Relaxed structures: P4/mmm MnGa(001) on Im-3m W(100)

5 cells of MnGa(001) on 4 of W(100), with [2-10] along [001]; the film is strained by +2.1% and +2.1% in the plane and −2.4% along its normal. The learned potential PET-MAD placed the film on the substrate, for up to three pairs of terminations. DFT then relaxed up to 6 Å on each side of the interface, with the rest of the substrate held and the rest of the film rigid, and the same atoms of each slab alone.

The interface (20 Ga, 20 Mn and 32 W atoms), relaxed in r2SCAN+rVV10:
72
Lattice="6.3177 0 0 0 6.3177 0 0 0 40.32" pbc="T T F"
W 1.586 1.579 7.459
W 4.745 1.579 7.459
W 1.586 4.738 7.459
W 4.745 4.738 7.459
W 0.002 0.001 8.854
W 3.161 0.001 8.854
W 0.002 3.159 8.854
W 3.161 3.159 8.854
W 1.58 1.579 10.505
W 4.739 1.579 10.505
W 1.58 4.738 10.505
W 4.739 4.738 10.505
W 0 0 12.048
W 3.159 0 12.048
W 0 3.159 12.048
W 3.159 3.159 12.048
W 1.579 1.58 13.644
W 4.738 1.58 13.646
W 1.579 4.739 13.649
W 4.738 4.739 13.643
W 0.003 0.013 15.207
W 3.155 3.147 15.208
W 6.306 3.163 15.207
W 3.171 6.315 15.208
W 1.579 1.58 16.797
W 4.738 1.581 16.843
W 1.579 4.739 16.803
W 4.738 4.739 16.797
W 0.15 0.085 18.368
W 3.006 3.077 18.37
W 6.234 3.312 18.369
W 3.242 6.167 18.37
Mn 4.738 1.583 19.971
Mn 2.045 0.351 20.454
Mn 1.107 2.824 20.459
Mn 3.498 4.275 20.457
Mn 5.97 5.213 20.456
Ga 0.218 0.956 22.131
Ga 2.934 2.215 22.131
Ga 5.364 3.386 22.131
Ga 4.105 6.103 22.131
Ga 1.576 4.746 22.157
Mn 2.203 0.329 23.905
Mn 0.948 2.844 23.904
Mn 3.477 4.118 23.904
Mn 5.992 5.373 23.905
Mn 4.734 1.586 23.989
Ga 0.312 0.955 25.674
Ga 2.839 2.218 25.674
Ga 5.366 3.482 25.674
Ga 1.576 4.745 25.674
Ga 4.103 6.009 25.674
Mn 2.207 0.323 27.451
Mn 4.734 1.586 27.451
Mn 0.944 2.85 27.451
Mn 3.471 4.113 27.451
Mn 5.998 5.377 27.451
Ga 0.312 0.955 29.229
Ga 2.839 2.218 29.229
Ga 5.366 3.482 29.229
Ga 1.576 4.745 29.229
Ga 4.103 6.009 29.229
Mn 2.207 0.323 31.007
Mn 4.734 1.586 31.007
Mn 0.944 2.85 31.007
Mn 3.471 4.113 31.007
Mn 5.998 5.377 31.007
Ga 0.312 0.955 32.785
Ga 2.839 2.218 32.785
Ga 5.366 3.482 32.785
Ga 1.576 4.745 32.785
Ga 4.103 6.009 32.785

The strained slab of P4/mmm MnGa(001) alone (20 Ga and 20 Mn atoms), relaxed in r2SCAN+rVV10:
40
Lattice="6.3177 0 0 0 6.3177 0 0 0 25.6" pbc="T T F"
Mn 2.207 0.322 6.644
Mn 4.734 1.586 6.644
Mn 0.943 2.849 6.644
Mn 3.471 4.113 6.644
Mn 5.998 5.376 6.644
Ga 0.312 0.954 8.377
Ga 2.839 2.217 8.377
Ga 5.366 3.481 8.377
Ga 1.575 4.744 8.377
Ga 4.102 6.008 8.377
Mn 2.207 0.322 10.14
Mn 4.734 1.586 10.14
Mn 0.943 2.849 10.14
Mn 3.47 4.113 10.14
Mn 5.998 5.376 10.14
Ga 0.312 0.954 11.911
Ga 2.839 2.217 11.911
Ga 5.366 3.481 11.911
Ga 1.575 4.745 11.911
Ga 4.102 6.008 11.911
Mn 2.207 0.322 13.689
Mn 4.734 1.586 13.689
Mn 0.943 2.849 13.689
Mn 3.47 4.113 13.689
Mn 5.998 5.376 13.689
Ga 0.312 0.954 15.467
Ga 2.839 2.217 15.467
Ga 5.366 3.481 15.467
Ga 1.575 4.745 15.467
Ga 4.102 6.008 15.467
Mn 2.207 0.322 17.244
Mn 4.734 1.586 17.244
Mn 0.943 2.849 17.244
Mn 3.47 4.113 17.244
Mn 5.998 5.376 17.244
Ga 0.312 0.954 19.022
Ga 2.839 2.217 19.022
Ga 5.366 3.481 19.022
Ga 1.575 4.745 19.022
Ga 4.102 6.008 19.022
